Relaxed structures from a DFT study of interstitial H in amorphous In-Ga-Zn oxide (In:Ga:Zn = 4:1:1)

They can include metastable forms and reference structures, such as a clean host or a free molecule. Learned potentials proposed many of the starting structures, and made any amorphous part.

A periodic cell (Ga12In48O102Zn12), relaxed in r2SCAN:
174
Lattice="13.1759 0 0 0 13.1759 0 0 0 13.1759" pbc="T T T"
In 7.968 10.273 0.011
O 0.92 9.24 0.32
In 10.576 12.608 0.288
O 2.776 1.479 0.436
O 4.151 11.423 0.439
In 7.456 7.207 0.59
O 6.217 8.875 0.595
O 11.913 1.121 0.694
O 8.88 5.693 0.657
O 11.835 10.94 0.656
O 1.401 12.36 0.819
O 5.301 0.808 0.928
O 8.785 0.901 0.909
O 12.035 4.671 0.955
O 12.013 7.209 0.996
In 10.987 9.024 1.001
O 8.947 8.73 1.052
O 0.9 2.954 1.242
Ga 0.377 10.897 1.221
O 6.676 11.536 1.226
O 4.434 3.515 1.487
O 3.713 6.466 1.482
O 9.298 11.454 1.48
In 2.025 7.714 1.687
In 3.344 12.95 1.655
Ga 2.645 2.816 1.868
O 3.197 9.397 1.922
In 5.216 10.128 1.998
In 12.157 2.866 2.15
Zn 7.856 12.685 2.223
Ga 12.307 5.954 2.411
Zn 9.02 2.036 2.507
In 5.6 2.085 2.549
In 8.64 5.026 2.598
O 10.178 3.507 2.726
O 6.836 6.359 2.671
O 7.398 3.175 2.852
In 4.577 5.29 2.884
O 0.713 6.87 3.025
O 0.713 10.577 2.988
O 3.358 1.448 3.11
O 11.059 9.204 3.138
O 2.599 4.054 3.267
O 10.62 6.162 3.296
In 9.406 10.501 3.338
O 3.959 11.694 3.341
Zn 2.541 10.328 3.574
O 9.219 0.567 3.71
O 12.188 1.542 3.714
O 12.814 4.516 3.757
O 5.702 9.021 3.842
O 6.132 0.648 3.914
Ga 6.965 7.607 4.058
O 7.706 11.431 4.06
O 10.994 11.676 4.12
O 8.489 8.69 4.238
In 1.576 5.524 4.292
Ga 10.968 0.294 4.359
Zn 10.683 4.498 4.425
In 12.487 10.27 4.436
O 5.083 3.909 4.471
O 3.793 6.442 4.563
In 10.396 7.765 4.58
O 8.592 4.956 4.754
In 2.971 2.653 4.879
In 7.09 3.465 4.967
In 4.463 12.873 5.034
O 2.346 9.16 5.09
In 7.751 0.133 5.213
Zn 4.08 8.275 5.165
O 12.336 8.293 5.32
In 6.723 10.207 5.424
In 12.703 2.478 5.622
O 1.38 1.53 5.719
O 6.731 7.03 5.807
O 2.413 4.498 5.898
O 11.066 3.721 6.049
O 11.512 0.779 6.053
O 4.27 1.547 6.069
O 7.882 1.998 6.139
O 0.011 11.376 6.143
O 6.109 12.171 6.224
In 4.575 5.158 6.309
O 3 11.917 6.419
O 9.865 7.143 6.502
O 5.052 9.449 6.49
In 1.632 10.185 6.725
O 9.06 12.641 6.674
In 8.275 5.743 6.757
O 6.569 4.382 6.894
O 10.272 9.962 6.999
In 12.748 7.537 7.143
In 1.416 0.089 7.207
O 7.767 9.634 7.256
O 13.167 3.466 7.515
O 4.469 6.818 7.508
Zn 11.902 10.809 7.546
Zn 1.605 4.522 7.636
Ga 9.307 8.48 7.647
In 6.163 8.047 7.716
Zn 4.179 10.723 7.682
Ga 8.985 11.172 7.726
In 10.497 0.674 7.768
Ga 11.32 4.325 7.766
Ga 4.16 1.99 7.854
In 7.648 2.814 8.037
O 9.303 4.34 8.022
O 1.347 6.565 7.997
O 13.159 9.351 8.038
O 3.767 3.794 8.072
Zn 6.245 12.81 8.059
O 11.817 6.094 8.256
O 2.744 9.426 8.392
O 5.898 1.522 8.483
O 7.949 7.103 8.512
O 12.553 0.891 8.616
O 2.75 1.116 8.647
O 1.193 11.873 8.759
In 3.117 7.465 8.915
O 10.58 11.888 8.877
O 9.143 1.496 9.094
O 7.738 11.821 9.053
O 4.775 11.903 9.052
O 11.458 3.654 9.527
O 9.816 8.624 9.477
O 5.555 8.887 9.54
In 0.086 2.573 9.641
O 1.295 4.307 9.705
In 0.08 6.082 9.786
In 1.127 9.882 9.836
Zn 6.223 10.722 9.774
O 7.471 3.553 10.053
In 12.661 12.653 10.142
In 9.538 3.853 10.178
In 3.316 4.187 10.155
In 2.962 12.773 10.166
Ga 8.715 7.315 10.256
Zn 6.023 1.571 10.427
O 3.69 6.194 10.398
In 9.06 12.885 10.421
O 0.794 7.924 10.643
O 12.583 10.71 10.724
In 10.743 9.883 10.838
O 4.974 3.246 10.927
O 1.112 0.509 11.014
O 9.458 5.814 11.026
O 2.491 10.921 11.037
O 10.947 0.229 11.423
O 4.549 0.535 11.354
O 7.425 0.607 11.527
In 6.571 4.562 11.581
O 7.804 8.095 11.642
In 5.713 8.529 11.623
O 12.52 5.84 11.699
O 6.41 10.715 11.688
O 13.045 2.763 11.796
O 9.414 11.189 11.824
O 9.58 2.909 12.081
O 11.344 8.359 12.117
Zn 11.273 2.08 12.2
O 3.735 8.341 12.151
O 2.781 4.215 12.299
O 5.863 6.246 12.447
Ga 0.025 7.697 12.404
In 3.563 6.257 12.566
In 5.742 12.475 12.646
Ga 8.125 1.937 12.703
In 4.488 2.364 12.773
In 0.672 4.488 12.835
In 10.708 5.961 12.816
In 2.827 10.048 12.848
In 0.785 1.075 13.019
O 6.709 3.042 12.994
O 1.413 6.567 13.158
